Relaxed crystal structures

AgBO2 (Cc), relaxed in r2SCANh:
{"group": "Cc", "cell": {"a": 4.405, "b": 12.198, "c": 4.402, "beta": 100.44}, "sites": [["Ag", "4a", 0, 0.2391, 0], ["B", "4a", 0.1537, 0.0505, 0.6066], ["O", "4a", 0.0984, 0.0367, 0.2879], ["O", "4a", 0.2572, 0.1476, 0.7261]]}

Ag15CuB16O32 (P1), relaxed in r2SCANh:
{"group": "P1", "cell": {"a": 8.579, "b": 12.234, "c": 8.803, "alpha": 90.39, "beta": 99.76, "gamma": 89.48}, "sites": [["Cu", "1a", -0.0041, 0.245, 0.996], ["Ag", "1a", 0.5, 0.2417, -0.0011], ["Ag", "1a", 0.0111, 0.2385, 0.497], ["Ag", "1a", 0.4943, 0.2383, 0.5007], ["Ag", "1a", 0.0038, 0.7582, 0.249], ["Ag", "1a", 0.4979, 0.7629, 0.2549], ["Ag", "1a", -0.0019, 0.7626, 0.7536], ["Ag", "1a", 0.5046, 0.7611, 0.7493], ["Ag", "1a", 0.2531, 0.7429, 0], ["Ag", "1a", 0.7504, 0.7352, 0.0013], ["Ag", "1a", 0.2471, 0.7423, 0.5074], ["Ag", "1a", 0.7557, 0.7353, 0.4965], ["Ag", "1a", 0.2456, 0.2583, 0.2395], ["Ag", "1a", 0.7607, 0.2562, 0.2441], ["Ag", "1a", 0.2308, 0.2738, 0.7681], ["Ag", "1a", 0.7549, 0.2571, 0.75], ["B", "1a", 0.078, 0.0489, 0.3127], ["B", "1a", 0.5786, 0.0511, 0.3025], ["B", "1a", 0.0594, 0.0568, 0.8129], ["B", "1a", 0.5755, 0.0487, 0.803], ["B", "1a", 0.0695, 0.9526, 0.06], ["B", "1a", 0.5765, 0.9489, 0.0528], ["B", "1a", 0.0747, 0.9546, 0.5651], ["B", "1a", 0.5798, 0.9493, 0.5516], ["B", "1a", 0.3233, 0.5522, 0.3077], ["B", "1a", 0.8358, 0.5437, 0.3002], ["B", "1a", 0.3244, 0.552, 0.8051], ["B", "1a", 0.8303, 0.5466, 0.7993], ["B", "1a", 0.3241, 0.4536, 0.0561], ["B", "1a", 0.8403, 0.4435, 0.0476], ["B", "1a", 0.3187, 0.4498, 0.5547], ["B", "1a", 0.8304, 0.4461, 0.5499], ["O", "1a", 0.0381, 0.0367, 0.1541], ["O", "1a", 0.5492, 0.0368, 0.1433], ["O", "1a", 0.0435, 0.0428, 0.6545], ["O", "1a", 0.5486, 0.0352, 0.644], ["O", "1a", 0.0438, 0.9654, 0.4058], ["O", "1a", 0.5523, 0.9639, 0.3931], ["O", "1a", 0.0391, 0.9677, 0.9014], ["O", "1a", 0.5491, 0.9615, 0.8936], ["O", "1a", 0.2951, 0.5401, 0.1481], ["O", "1a", 0.8116, 0.5286, 0.1415], ["O", "1a", 0.2934, 0.5381, 0.6465], ["O", "1a", 0.8003, 0.5338, 0.64], ["O", "1a", 0.2938, 0.4648, 0.396], ["O", "1a", 0.804, 0.458, 0.3905], ["O", "1a", 0.2918, 0.467, 0.8968], ["O", "1a", 0.8075, 0.4583, 0.8894], ["O", "1a", 0.1481, 0.1412, 0.3713], ["O", "1a", 0.6305, 0.1482, 0.3612], ["O", "1a", 0.0954, 0.157, 0.8726], ["O", "1a", 0.626, 0.1458, 0.8623], ["O", "1a", 0.1293, 0.8563, 0.116], ["O", "1a", 0.6274, 0.8516, 0.1124], ["O", "1a", 0.1323, 0.8595, 0.6266], ["O", "1a", 0.6342, 0.8523, 0.6095], ["O", "1a", 0.3772, 0.6483, 0.3689], ["O", "1a", 0.8874, 0.6405, 0.36], ["O", "1a", 0.3843, 0.6469, 0.8651], ["O", "1a", 0.8801, 0.6433, 0.8604], ["O", "1a", 0.3811, 0.3574, 0.114], ["O", "1a", 0.8974, 0.3458, 0.1036], ["O", "1a", 0.3643, 0.3515, 0.6129], ["O", "1a", 0.8841, 0.3501, 0.6104]]}

Ag15B16BrO32 (P1), relaxed in r2SCANh:
{"group": "P1", "cell": {"a": 8.865, "b": 12.23, "c": 8.8, "alpha": 90.75, "beta": 100.14, "gamma": 90.57}, "sites": [["Br", "1a", -0.0072, 0.256, 0.996], ["Ag", "1a", 0.5016, 0.2413, 0.0005], ["Ag", "1a", 0.0055, 0.2416, 0.498], ["Ag", "1a", 0.4912, 0.2346, 0.4978], ["Ag", "1a", 0.0022, 0.7579, 0.2518], ["Ag", "1a", 0.5006, 0.7618, 0.2502], ["Ag", "1a", 0.001, 0.7595, 0.7536], ["Ag", "1a", 0.5033, 0.7605, 0.7499], ["Ag", "1a", 0.2536, 0.7375, 0], ["Ag", "1a", 0.7516, 0.7411, -0.0025], ["Ag", "1a", 0.2506, 0.7404, 0.5056], ["Ag", "1a", 0.7517, 0.7404, 0.4981], ["Ag", "1a", 0.2553, 0.2635, 0.2472], ["Ag", "1a", 0.7423, 0.2667, 0.2605], ["Ag", "1a", 0.2505, 0.2654, 0.7541], ["Ag", "1a", 0.7402, 0.2556, 0.7401], ["B", "1a", 0.1086, 0.0513, 0.3263], ["B", "1a", 0.5739, 0.0475, 0.3024], ["B", "1a", 0.0857, 0.0546, 0.8212], ["B", "1a", 0.5616, 0.0469, 0.7985], ["B", "1a", 0.0971, 0.9495, 0.0701], ["B", "1a", 0.573, 0.9479, 0.0506], ["B", "1a", 0.0952, 0.9506, 0.5722], ["B", "1a", 0.5699, 0.9462, 0.549], ["B", "1a", 0.3261, 0.5526, 0.3043], ["B", "1a", 0.8202, 0.5504, 0.2983], ["B", "1a", 0.3335, 0.55, 0.8061], ["B", "1a", 0.8248, 0.549, 0.7974], ["B", "1a", 0.338, 0.4514, 0.0564], ["B", "1a", 0.8221, 0.4523, 0.0458], ["B", "1a", 0.3251, 0.4503, 0.552], ["B", "1a", 0.8194, 0.4469, 0.5445], ["O", "1a", 0.0929, 0.0361, 0.1685], ["O", "1a", 0.5456, 0.0347, 0.1427], ["O", "1a", 0.0686, 0.0388, 0.6632], ["O", "1a", 0.5313, 0.0304, 0.6392], ["O", "1a", 0.077, 0.9639, 0.414], ["O", "1a", 0.5449, 0.9593, 0.39], ["O", "1a", 0.0645, 0.968, 0.9118], ["O", "1a", 0.541, 0.9599, 0.8913], ["O", "1a", 0.301, 0.5376, 0.1449], ["O", "1a", 0.7912, 0.5367, 0.1381], ["O", "1a", 0.3014, 0.537, 0.6466], ["O", "1a", 0.7973, 0.5341, 0.6387], ["O", "1a", 0.2966, 0.4658, 0.3933], ["O", "1a", 0.7897, 0.4629, 0.3853], ["O", "1a", 0.3096, 0.4626, 0.8966], ["O", "1a", 0.7983, 0.4617, 0.8883], ["O", "1a", 0.1544, 0.1498, 0.3876], ["O", "1a", 0.6276, 0.1432, 0.3665], ["O", "1a", 0.1262, 0.1574, 0.8763], ["O", "1a", 0.6098, 0.1458, 0.8541], ["O", "1a", 0.132, 0.8473, 0.1173], ["O", "1a", 0.628, 0.8526, 0.1094], ["O", "1a", 0.1379, 0.8524, 0.6304], ["O", "1a", 0.6286, 0.8522, 0.6093], ["O", "1a", 0.3763, 0.6505, 0.3644], ["O", "1a", 0.8758, 0.6462, 0.3602], ["O", "1a", 0.3867, 0.6471, 0.867], ["O", "1a", 0.8754, 0.6461, 0.8592], ["O", "1a", 0.3981, 0.359, 0.1195], ["O", "1a", 0.8757, 0.3564, 0.1118], ["O", "1a", 0.373, 0.3529, 0.6073], ["O", "1a", 0.866, 0.3488, 0.5974]]}

Ag16BiB15O32 (P1), relaxed in r2SCANh:
{"group": "P1", "cell": {"a": 7.765, "b": 7.651, "c": 17.191, "alpha": 80.78, "beta": 78.72, "gamma": 106.23}, "sites": [["Bi", "1a", 0.3292, 0.3028, 0.0139], ["Ag", "1a", 0.2396, 0.7954, -0.0172], ["Ag", "1a", 0.7208, 0.2415, 0.1259], ["Ag", "1a", 0.2299, 0.7406, 0.255], ["Ag", "1a", 0.7364, 0.2611, 0.3734], ["Ag", "1a", 0.2391, 0.7557, 0.5038], ["Ag", "1a", 0.7515, 0.2739, 0.6209], ["Ag", "1a", 0.2474, 0.7623, 0.7561], ["Ag", "1a", 0.7461, 0.2558, 0.8776], ["Ag", "1a", 0.0057, 0.4806, 0.9404], ["Ag", "1a", 0.5113, 0.954, 0.0663], ["Ag", "1a", 0.0003, 0.4771, 0.1825], ["Ag", "1a", 0.5019, 0.9738, 0.3188], ["Ag", "1a", 0.0078, 0.4887, 0.4375], ["Ag", "1a", 0.5088, 0.9972, 0.5641], ["Ag", "1a", 0.0122, 0.5046, 0.6882], ["Ag", "1a", 0.519, 1.016, 0.8067], ["B", "1a", 0.8325, 0.7192, 0.083], ["B", "1a", 0.345, 0.2353, 0.2229], ["B", "1a", 0.8482, 0.7483, 0.3376], ["B", "1a", 0.356, 0.2528, 0.4601], ["B", "1a", 0.8588, 0.7659, 0.5857], ["B", "1a", 0.3693, 0.2765, 0.7089], ["B", "1a", 0.8817, 0.7792, 0.8429], ["B", "1a", 0.9718, 0.0633, 0.0212], ["B", "1a", 0.4935, 0.5802, 0.1581], ["B", "1a", -0.0028, 0.0955, 0.2767], ["B", "1a", 0.5037, 0.5978, 0.3996], ["B", "1a", 0.0126, 0.1098, 0.522], ["B", "1a", 0.5131, 0.6211, 0.6479], ["B", "1a", 0.0264, 0.1279, 0.7755], ["B", "1a", 0.5315, 0.6479, 0.8883], ["O", "1a", 0.1485, 0.0713, 0.986], ["O", "1a", 0.6618, 0.5771, 0.1147], ["O", "1a", 0.1751, 0.0939, 0.246], ["O", "1a", 0.6793, 0.605, 0.3603], ["O", "1a", 0.1868, 0.1098, 0.4849], ["O", "1a", 0.6884, 0.6254, 0.6101], ["O", "1a", 0.2015, 0.1331, 0.7375], ["O", "1a", 0.7106, 0.6412, 0.8652], ["O", "1a", 0.39, 0.4817, 0.9005], ["O", "1a", 0.8288, 0.8935, 0.0477], ["O", "1a", 0.3493, 0.4121, 0.1873], ["O", "1a", 0.8542, 0.9258, 0.3022], ["O", "1a", 0.3621, 0.4277, 0.4215], ["O", "1a", 0.8677, 0.942, 0.5474], ["O", "1a", 0.3712, 0.451, 0.6723], ["O", "1a", 0.8904, 0.9554, 0.8056], ["O", "1a", 0.5442, 0.2036, 0.9859], ["O", "1a", 0.9885, 0.6805, 0.0871], ["O", "1a", 0.4993, 0.1982, 0.232], ["O", "1a", -0.0001, 0.709, 0.3499], ["O", "1a", 0.5086, 0.2167, 0.4734], ["O", "1a", 0.0097, 0.7263, 0.5995], ["O", "1a", 0.5244, 0.2392, 0.7175], ["O", "1a", 0.0303, 0.7347, 0.8581], ["O", "1a", 0.9401, 0.2242, 0.0331], ["O", "1a", 0.4618, 0.7378, 0.1701], ["O", "1a", 0.9583, 0.254, 0.2821], ["O", "1a", 0.467, 0.7511, 0.4162], ["O", "1a", 0.9793, 0.2678, 0.5341], ["O", "1a", 0.4741, 0.7755, 0.662], ["O", "1a", 0.9801, 0.2818, 0.7844], ["O", "1a", 0.4977, 0.8035, 0.9053]]}

Ag16AuB15O32 (P1), relaxed in r2SCANh:
{"group": "P1", "cell": {"a": 7.675, "b": 7.67, "c": 16.77, "alpha": 82.34, "beta": 79.53, "gamma": 106.64}, "sites": [["Au", "1a", 0.2983, 0.2545, -0.0093], ["Ag", "1a", 0.2254, 0.7449, -0.0017], ["Ag", "1a", 0.7577, 0.2945, 0.0854], ["Ag", "1a", 0.2162, 0.7503, 0.2358], ["Ag", "1a", 0.7288, 0.242, 0.371], ["Ag", "1a", 0.2383, 0.7705, 0.4916], ["Ag", "1a", 0.7452, 0.2722, 0.6288], ["Ag", "1a", 0.2563, 0.8159, 0.7448], ["Ag", "1a", 0.7481, 0.3045, 0.8828], ["Ag", "1a", 0.1157, 0.5112, 0.8854], ["Ag", "1a", 0.5366, 0.969, 0.0509], ["Ag", "1a", 0.0038, 0.4406, 0.1819], ["Ag", "1a", 0.5177, 0.9673, 0.2944], ["Ag", "1a", 0.0055, 0.4751, 0.4361], ["Ag", "1a", 0.5157, 1.0012, 0.5576], ["Ag", "1a", 0.0264, 0.5172, 0.6877], ["Ag", "1a", 0.5217, 1.0249, 0.8208], ["B", "1a", 0.8155, 0.6919, 0.0941], ["B", "1a", 0.3434, 0.2079, 0.2067], ["B", "1a", 0.8438, 0.7295, 0.3363], ["B", "1a", 0.3493, 0.2528, 0.4584], ["B", "1a", 0.8622, 0.7671, 0.5882], ["B", "1a", 0.3707, 0.2877, 0.7204], ["B", "1a", 0.8854, 0.8032, 0.845], ["B", "1a", 0.994, 0.0248, 0.0527], ["B", "1a", 0.4582, 0.5527, 0.1437], ["B", "1a", -0.002, 0.0727, 0.2782], ["B", "1a", 0.4945, 0.5939, 0.3935], ["B", "1a", 0.0051, 0.1076, 0.5245], ["B", "1a", 0.5164, 0.6287, 0.6529], ["B", "1a", 0.0217, 0.1464, 0.7845], ["B", "1a", 0.5352, 0.6502, 0.8968], ["O", "1a", 0.1616, 0.0123, 1.066], ["O", "1a", 0.6421, 0.5605, 0.1189], ["O", "1a", 0.1751, 0.0686, 0.246], ["O", "1a", 0.6713, 0.5908, 0.3601], ["O", "1a", 0.1794, 0.1101, 0.4843], ["O", "1a", 0.6923, 0.6259, 0.6179], ["O", "1a", 0.1983, 0.1485, 0.7482], ["O", "1a", 0.7183, 0.6577, 0.8681], ["O", "1a", 0.3962, 0.4847, 0.9026], ["O", "1a", 0.8301, 0.8787, 0.0758], ["O", "1a", 0.328, 0.3784, 0.1751], ["O", "1a", 0.8511, 0.906, 0.3016], ["O", "1a", 0.351, 0.4252, 0.4216], ["O", "1a", 0.8627, 0.9384, 0.5506], ["O", "1a", 0.3738, 0.4608, 0.6839], ["O", "1a", 0.8808, 0.9783, 0.813], ["O", "1a", 0.5495, 0.2479, 0.993], ["O", "1a", 0.9627, 0.6297, 0.0862], ["O", "1a", 0.5043, 0.1708, 0.2006], ["O", "1a", -0.0023, 0.6885, 0.346], ["O", "1a", 0.5051, 0.2176, 0.47], ["O", "1a", 0.0202, 0.7326, 0.5973], ["O", "1a", 0.5244, 0.2452, 0.7296], ["O", "1a", 0.0438, 0.7717, 0.8538], ["O", "1a", 1.0062, 0.1973, 0.0116], ["O", "1a", 0.4018, 0.7019, 0.1369], ["O", "1a", 0.961, 0.2306, 0.2869], ["O", "1a", 0.4555, 0.7519, 0.3994], ["O", "1a", 0.9691, 0.2633, 0.5388], ["O", "1a", 0.4772, 0.7869, 0.6581], ["O", "1a", 0.9817, 0.3048, 0.7924], ["O", "1a", 0.4919, 0.8007, 0.9162]]}

Ag16B15NO32 (P1), relaxed in r2SCANh:
{"group": "P1", "cell": {"a": 7.612, "b": 7.414, "c": 17.709, "alpha": 81.63, "beta": 79.04, "gamma": 106.39}, "sites": [["N", "1a", 0.5735, 0.6888, 0.9124], ["Ag", "1a", 0.2175, 0.7437, 0.9861], ["Ag", "1a", 0.7403, 0.251, 0.1142], ["Ag", "1a", 0.2296, 0.7518, 0.2508], ["Ag", "1a", 0.741, 0.262, 0.3723], ["Ag", "1a", 0.241, 0.7657, 0.5034], ["Ag", "1a", 0.7482, 0.2765, 0.6287], ["Ag", "1a", 0.2824, 0.8379, 0.7546], ["Ag", "1a", 0.7676, 0.3262, 0.9464], ["Ag", "1a", 0.1757, 0.4941, 0.8793], ["Ag", "1a", 0.4917, 0.9504, 0.0535], ["Ag", "1a", 0.0022, 0.477, 0.1859], ["Ag", "1a", 0.5155, 0.984, 0.3072], ["Ag", "1a", 0.0076, 0.4876, 0.4413], ["Ag", "1a", 0.5215, 1.006, 0.5598], ["Ag", "1a", 0.0269, 0.5186, 0.7008], ["Ag", "1a", 0.6517, 1.2937, 0.8036], ["B", "1a", 0.8479, 0.7404, 0.0913], ["B", "1a", 0.3532, 0.2375, 0.2095], ["B", "1a", 0.8487, 0.744, 0.3378], ["B", "1a", 0.3538, 0.2529, 0.461], ["B", "1a", 0.8618, 0.7601, 0.5983], ["B", "1a", 0.3456, 0.2644, 0.717], ["B", "1a", 0.9251, 0.8027, 0.8801], ["B", "1a", 0.9961, 0.0894, 0.0204], ["B", "1a", 0.4962, 0.5938, 0.1511], ["B", "1a", 0.0029, 0.0965, 0.2737], ["B", "1a", 0.4973, 0.6038, 0.3981], ["B", "1a", 0.0097, 0.1105, 0.5306], ["B", "1a", 0.509, 0.6246, 0.6585], ["B", "1a", 0.0135, 0.1459, 0.8046], ["B", "1a", 0.3404, 0.1802, 0.9369], ["O", "1a", 0.1652, 0.07, 0.9869], ["O", "1a", 0.6749, 0.5943, 0.1181], ["O", "1a", 0.1795, 0.0933, 0.2386], ["O", "1a", 0.6738, 0.6017, 0.3623], ["O", "1a", 0.182, 0.1063, 0.4906], ["O", "1a", 0.6882, 0.6162, 0.6296], ["O", "1a", 0.1643, 0.1356, 0.7507], ["O", "1a", 0.7499, 0.6544, 0.9186], ["O", "1a", 0.3686, 0.3308, 0.879], ["O", "1a", 0.8479, 0.9202, 0.0564], ["O", "1a", 0.3532, 0.4183, 0.1776], ["O", "1a", 0.8565, 0.923, 0.2996], ["O", "1a", 0.3523, 0.4289, 0.4239], ["O", "1a", 0.8643, 0.9369, 0.5602], ["O", "1a", 0.3611, 0.4532, 0.6895], ["O", "1a", 0.9087, 0.9806, 0.8604], ["O", "1a", 0.4865, 0.1105, 0.9463], ["O", "1a", 0.005, 0.7005, 0.099], ["O", "1a", 0.5107, 0.1932, 0.2134], ["O", "1a", 0.0022, 0.7028, 0.3508], ["O", "1a", 0.5129, 0.218, 0.4695], ["O", "1a", 0.02, 0.721, 0.606], ["O", "1a", 0.4861, 0.1891, 0.7133], ["O", "1a", 0.081, 0.7534, 0.8732], ["O", "1a", 0.9689, 0.2615, 0.0198], ["O", "1a", 0.4545, 0.7558, 0.1587], ["O", "1a", 0.9665, 0.2593, 0.2835], ["O", "1a", 0.4601, 0.7657, 0.409], ["O", "1a", 0.979, 0.2754, 0.5415], ["O", "1a", 0.471, 0.7889, 0.6591], ["O", "1a", 0.9593, 0.3034, 0.8062], ["O", "1a", 0.5792, 0.7667, 0.8499]]}

Ag16RhB15O32 (P1), relaxed in r2SCANh:
{"group": "P1", "cell": {"a": 7.681, "b": 7.62, "c": 17.032, "alpha": 79.43, "beta": 80.46, "gamma": 105.92}, "sites": [["Rh", "1a", 0.0336, 0.0736, 0.0515], ["Ag", "1a", 0.2459, 0.7944, -0.0063], ["Ag", "1a", 0.7368, 0.2816, 0.1237], ["Ag", "1a", 0.215, 0.7304, 0.2621], ["Ag", "1a", 0.7325, 0.2823, 0.3574], ["Ag", "1a", 0.2339, 0.7535, 0.5044], ["Ag", "1a", 0.7506, 0.2665, 0.6242], ["Ag", "1a", 0.2616, 0.7733, 0.7518], ["Ag", "1a", 0.779, 0.2538, 0.8876], ["Ag", "1a", 0.0423, 0.4914, 0.9449], ["Ag", "1a", 0.4742, 0.9641, 0.0919], ["Ag", "1a", 0.0714, 0.5218, 0.1521], ["Ag", "1a", 0.4936, 0.9772, 0.3156], ["Ag", "1a", -0.0102, 0.4917, 0.4375], ["Ag", "1a", 0.5218, 0.9994, 0.5555], ["Ag", "1a", 0.0174, 0.5013, 0.6906], ["Ag", "1a", 0.538, 1.008, 0.8147], ["B", "1a", 0.8038, 0.7606, 0.0855], ["B", "1a", 0.3267, 0.2288, 0.2086], ["B", "1a", 0.8326, 0.7588, 0.3327], ["B", "1a", 0.3514, 0.2549, 0.455], ["B", "1a", 0.8588, 0.7637, 0.5852], ["B", "1a", 0.3757, 0.269, 0.7127], ["B", "1a", 0.8902, 0.7721, 0.8472], ["B", "1a", 1.4523, 0.2942, -0.0053], ["B", "1a", 0.4883, 0.5762, 0.162], ["B", "1a", -0.0229, 0.1068, 0.264], ["B", "1a", 0.4929, 0.6022, 0.3972], ["B", "1a", 0.0082, 0.1098, 0.5204], ["B", "1a", 0.5158, 0.6168, 0.6474], ["B", "1a", 0.0319, 0.1179, 0.7765], ["B", "1a", 0.5443, 0.6302, 0.9181], ["O", "1a", 0.304, 0.1394, 1.0384], ["O", "1a", 0.6667, 0.5907, 0.1205], ["O", "1a", 0.1526, 0.0969, 0.236], ["O", "1a", 0.6655, 0.6118, 0.3545], ["O", "1a", 0.1822, 0.1113, 0.4834], ["O", "1a", 0.6899, 0.6199, 0.6094], ["O", "1a", 0.2076, 0.1237, 0.7397], ["O", "1a", 0.7205, 0.6367, 0.8819], ["O", "1a", 0.418, 0.4559, 0.9587], ["O", "1a", 0.7722, 0.9217, 0.0539], ["O", "1a", 0.3432, 0.4126, 0.1714], ["O", "1a", 0.8341, 0.9353, 0.2949], ["O", "1a", 0.3507, 0.432, 0.4189], ["O", "1a", 0.8641, 0.94, 0.5452], ["O", "1a", 0.3751, 0.4449, 0.6752], ["O", "1a", 0.8931, 0.9456, 0.8051], ["O", "1a", 0.6221, 0.2763, 0.9948], ["O", "1a", 0.9918, 0.7815, 0.0814], ["O", "1a", 0.4781, 0.1812, 0.2183], ["O", "1a", -0.0147, 0.7215, 0.3494], ["O", "1a", 0.5094, 0.2176, 0.4629], ["O", "1a", 0.0123, 0.7275, 0.6014], ["O", "1a", 0.5323, 0.2326, 0.7243], ["O", "1a", 0.0467, 0.73, 0.8558], ["O", "1a", 1.0131, 0.3031, 0.0574], ["O", "1a", 0.4566, 0.719, 0.19], ["O", "1a", 0.9381, 0.2682, 0.2617], ["O", "1a", 0.4612, 0.7543, 0.4178], ["O", "1a", 0.9718, 0.2662, 0.5334], ["O", "1a", 0.478, 0.7737, 0.6583], ["O", "1a", 0.9876, 0.272, 0.7869], ["O", "1a", 0.4878, 0.7829, 0.9163]]}

Ag15B16AtO32 (P1), relaxed in r2SCANh:
{"group": "P1", "cell": {"a": 8.873, "b": 12.336, "c": 8.798, "alpha": 90.76, "beta": 99.84, "gamma": 91.62}, "sites": [["At", "1a", 0.9793, 0.2531, 1.0004], ["Ag", "1a", 0.494, 0.2394, -0.0022], ["Ag", "1a", -0.0062, 0.2464, 0.491], ["Ag", "1a", 0.4694, 0.2222, 0.4998], ["Ag", "1a", 0.0054, 0.7568, 0.2538], ["Ag", "1a", 0.5072, 0.7627, 0.2476], ["Ag", "1a", 0.0064, 0.7542, 0.7541], ["Ag", "1a", 0.505, 0.7619, 0.7505], ["Ag", "1a", 0.2571, 0.7352, 0.0037], ["Ag", "1a", 0.7543, 0.7455, 0.9962], ["Ag", "1a", 0.2569, 0.7376, 0.5037], ["Ag", "1a", 0.753, 0.7456, 0.4996], ["Ag", "1a", 0.2475, 0.2754, 0.2538], ["Ag", "1a", 0.7107, 0.2785, 0.2728], ["Ag", "1a", 0.2441, 0.2599, 0.7508], ["Ag", "1a", 0.7237, 0.2591, 0.7289], ["B", "1a", 0.1181, 0.0514, 0.3342], ["B", "1a", 0.5659, 0.0449, 0.2996], ["B", "1a", 0.1048, 0.0462, 0.8312], ["B", "1a", 0.5441, 0.0452, 0.7891], ["B", "1a", 0.1178, 0.9457, 0.0827], ["B", "1a", 0.5704, 0.9494, 0.0464], ["B", "1a", 0.1088, 0.9457, 0.5781], ["B", "1a", 0.5616, 0.9436, 0.544], ["B", "1a", 0.3354, 0.5527, 0.3048], ["B", "1a", 0.8014, 0.5574, 0.2951], ["B", "1a", 0.3417, 0.5488, 0.8071], ["B", "1a", 0.812, 0.5523, 0.7971], ["B", "1a", 0.3515, 0.4515, 0.0587], ["B", "1a", 0.7888, 0.46, 0.0436], ["B", "1a", 0.3251, 0.4486, 0.5506], ["B", "1a", 0.8056, 0.4527, 0.5402], ["O", "1a", 0.1126, 0.0341, 0.1772], ["O", "1a", 0.5406, 0.0341, 0.1396], ["O", "1a", 0.0875, 0.0315, 0.6735], ["O", "1a", 0.5103, 0.0239, 0.6307], ["O", "1a", 0.093, 0.9624, 0.4212], ["O", "1a", 0.5394, 0.9548, 0.3848], ["O", "1a", 0.0886, 0.9598, 0.9234], ["O", "1a", 0.5336, 0.9602, 0.8873], ["O", "1a", 0.3144, 0.5376, 0.1458], ["O", "1a", 0.764, 0.5463, 0.135], ["O", "1a", 0.3112, 0.5349, 0.6476], ["O", "1a", 0.789, 0.5373, 0.6387], ["O", "1a", 0.3006, 0.4663, 0.3923], ["O", "1a", 0.7677, 0.471, 0.3822], ["O", "1a", 0.3256, 0.461, 0.8989], ["O", "1a", 0.768, 0.4691, 0.8855], ["O", "1a", 0.1484, 0.1521, 0.3933], ["O", "1a", 0.6143, 0.1398, 0.3681], ["O", "1a", 0.1388, 0.1488, 0.8875], ["O", "1a", 0.5847, 0.1467, 0.8364], ["O", "1a", 0.1506, 0.8454, 0.1338], ["O", "1a", 0.6316, 0.8573, 0.1045], ["O", "1a", 0.1442, 0.8461, 0.6306], ["O", "1a", 0.6294, 0.8556, 0.6088], ["O", "1a", 0.3858, 0.6498, 0.3659], ["O", "1a", 0.8688, 0.6497, 0.3584], ["O", "1a", 0.3864, 0.6478, 0.8658], ["O", "1a", 0.8744, 0.6459, 0.8613], ["O", "1a", 0.4086, 0.3607, 0.1244], ["O", "1a", 0.8347, 0.3649, 0.1083], ["O", "1a", 0.3586, 0.3489, 0.6004], ["O", "1a", 0.8527, 0.3545, 0.5867]]}

Ag15AuB16O32 (P1), relaxed in r2SCANh:
{"group": "P1", "cell": {"a": 8.711, "b": 12.267, "c": 8.804, "alpha": 90.5, "beta": 99.65, "gamma": 90.34}, "sites": [["Au", "1a", -0.0023, 0.2521, 0.9939], ["Ag", "1a", 0.4998, 0.2408, 0.0009], ["Ag", "1a", 0.0041, 0.2415, 0.4994], ["Ag", "1a", 0.4954, 0.2371, 0.4974], ["Ag", "1a", 0.0017, 0.7567, 0.2516], ["Ag", "1a", 0.5001, 0.7629, 0.2509], ["Ag", "1a", 0.0002, 0.7582, 0.7523], ["Ag", "1a", 0.5034, 0.7617, 0.7499], ["Ag", "1a", 0.2526, 0.7391, 0.0005], ["Ag", "1a", 0.7508, 0.7392, -0.0011], ["Ag", "1a", 0.2498, 0.741, 0.5057], ["Ag", "1a", 0.7517, 0.7394, 0.4977], ["Ag", "1a", 0.2495, 0.2618, 0.2477], ["Ag", "1a", 0.7531, 0.2605, 0.2492], ["Ag", "1a", 0.2437, 0.2682, 0.7594], ["Ag", "1a", 0.7452, 0.2578, 0.7453], ["B", "1a", 0.0902, 0.0494, 0.3198], ["B", "1a", 0.5764, 0.0495, 0.3016], ["B", "1a", 0.0755, 0.0523, 0.818], ["B", "1a", 0.5663, 0.0484, 0.7996], ["B", "1a", 0.0833, 0.949, 0.0664], ["B", "1a", 0.5742, 0.9493, 0.0507], ["B", "1a", 0.0856, 0.9508, 0.5691], ["B", "1a", 0.5733, 0.9487, 0.5497], ["B", "1a", 0.3271, 0.5523, 0.3057], ["B", "1a", 0.8202, 0.5482, 0.3002], ["B", "1a", 0.3324, 0.5502, 0.8062], ["B", "1a", 0.8193, 0.5483, 0.7984], ["B", "1a", 0.3339, 0.4515, 0.057], ["B", "1a", 0.8218, 0.4515, 0.0476], ["B", "1a", 0.3255, 0.4498, 0.5533], ["B", "1a", 0.8184, 0.4478, 0.5476], ["O", "1a", 0.0631, 0.0345, 0.1616], ["O", "1a", 0.5469, 0.0362, 0.1424], ["O", "1a", 0.0573, 0.0384, 0.66], ["O", "1a", 0.5377, 0.0335, 0.6406], ["O", "1a", 0.0607, 0.9633, 0.4107], ["O", "1a", 0.5476, 0.9623, 0.391], ["O", "1a", 0.0532, 0.9652, 0.9079], ["O", "1a", 0.543, 0.9615, 0.8916], ["O", "1a", 0.3016, 0.5384, 0.1465], ["O", "1a", 0.7895, 0.5354, 0.1407], ["O", "1a", 0.3021, 0.5366, 0.6473], ["O", "1a", 0.7897, 0.5343, 0.6397], ["O", "1a", 0.2988, 0.4653, 0.395], ["O", "1a", 0.789, 0.4615, 0.3886], ["O", "1a", 0.3068, 0.4634, 0.8976], ["O", "1a", 0.7894, 0.4625, 0.8896], ["O", "1a", 0.1442, 0.1462, 0.3791], ["O", "1a", 0.631, 0.1454, 0.3628], ["O", "1a", 0.1195, 0.1528, 0.8758], ["O", "1a", 0.6154, 0.1463, 0.8569], ["O", "1a", 0.1315, 0.8503, 0.1187], ["O", "1a", 0.6286, 0.8539, 0.1098], ["O", "1a", 0.1362, 0.8545, 0.6286], ["O", "1a", 0.6302, 0.8539, 0.6091], ["O", "1a", 0.3772, 0.6498, 0.3654], ["O", "1a", 0.878, 0.6432, 0.3618], ["O", "1a", 0.3851, 0.6471, 0.866], ["O", "1a", 0.8754, 0.644, 0.8594], ["O", "1a", 0.3893, 0.357, 0.1183], ["O", "1a", 0.8837, 0.3575, 0.1098], ["O", "1a", 0.3711, 0.3517, 0.6087], ["O", "1a", 0.8725, 0.3521, 0.605]]}
